Relaxed point defects in SrAl2O4 (P63)

Each is one defect in a periodic cell, named by the atoms that it adds and removes. Nearby atoms may have rearranged, and its site needn't be the most stable one. Unless it was free, the lattice is the bulk crystal's, which may come from another functional.

One interstitial Cl atom (Al24ClO48Sr12, net moment 1 μB), relaxed in r2SCAN with the lattice free:
85
Lattice="8.8908 0.0036 -0.0892 4.4422 -7.7011 -0.001 0.1685 0.095 -16.9325" pbc="T T T"
O 6.577 -5.315 -16.898
O 10.768 -7.089 -16.778
Sr 4.385 -2.514 -16.686
Sr 9.015 -5.178 -16.546
Al 10.359 -2.546 -15.379
O 1.631 -0.802 -15.304
O 4.412 -5.773 -15.164
Al 6.038 -5.11 -15.225
Al 10.545 -7.483 -15.067
O 4.534 -0.574 -14.945
O 5.947 -3.414 -14.788
O 2.933 -3.281 -14.622
O 8.913 -3.22 -14.634
O 10.507 -5.848 -14.38
Al 2.951 -0.072 -14.385
O 7.268 -6.01 -14.343
O 7.309 -0.77 -14.296
Al 3.149 -4.983 -14.225
Al 7.359 -2.518 -14.199
O 2.718 -0.701 -12.764
Sr 4.557 -2.528 -12.712
Sr 4.586 -7.547 -12.584
O 3.808 -4.989 -12.594
Sr 8.871 -4.933 -12.564
O 7.142 -2.88 -12.504
O 9.062 -7.002 -11.164
Al 3.043 -0.06 -11.16
O 6.206 -6.591 -10.923
Al 3.288 -5.047 -10.912
O 10.698 -4.108 -10.87
Al 7.476 -2.484 -10.848
O 9.039 -1.667 -10.78
O 11.956 -6.746 -10.633
Al 10.427 -7.491 -10.18
O 7.579 -4.092 -10.152
Al 10.452 -2.525 -10.167
O 6.159 -1.541 -10.205
O 2.982 -1.489 -10.141
O 4.631 -4.348 -10.003
Al 6.196 -5.157 -9.936
O 10.098 -7.03 -8.522
O 10.109 -2.715 -8.461
Sr 0.179 -0.018 -8.475
Sr 4.543 -2.408 -8.391
O 6.52 -5.781 -8.331
Sr 8.91 -4.944 -8.237
O 7.31 -0.965 -6.953
Al 10.393 -7.546 -6.876
O 4.385 -5.942 -6.692
Al 6.012 -5.294 -6.73
Al 10.339 -2.549 -6.739
O 6.043 -3.54 -6.502
O 4.502 -0.735 -6.388
O 1.542 -0.841 -6.315
O 2.914 -3.417 -6.239
O 8.889 -3.311 -6.079
Al 7.351 -2.451 -6.024
O 10.555 -6.063 -5.931
Al 3.137 -5.106 -5.814
O 7.227 -6.059 -5.717
Al 3.013 -0.095 -5.707
Sr 4.554 -2.586 -4.375
O 7.054 -1.918 -4.376
Sr 4.524 -7.612 -4.19
O 3.874 -5.068 -4.219
Sr 8.903 -5.11 -4.13
O 3.101 -0.594 -4.035
O 10.683 -3.986 -2.771
Al 7.388 -2.353 -2.702
Al 3.195 -5.024 -2.603
O 7.201 -4.085 -2.562
O 8.984 -1.71 -2.374
Al 2.957 -0.029 -2.39
O 5.968 -6.698 -2.315
O 11.754 -6.708 -2.33
O 8.826 -6.755 -1.993
O 5.973 -1.486 -1.966
Al 6.055 -5.058 -1.661
Al 10.359 -2.615 -1.728
Al 10.374 -7.433 -1.55
O 4.45 -4.336 -1.602
O 2.776 -1.458 -1.417
Sr 4.503 -7.46 -0.178
O 10.189 -3.264 -0.1
Cl 7.215 -2.291 -0.064
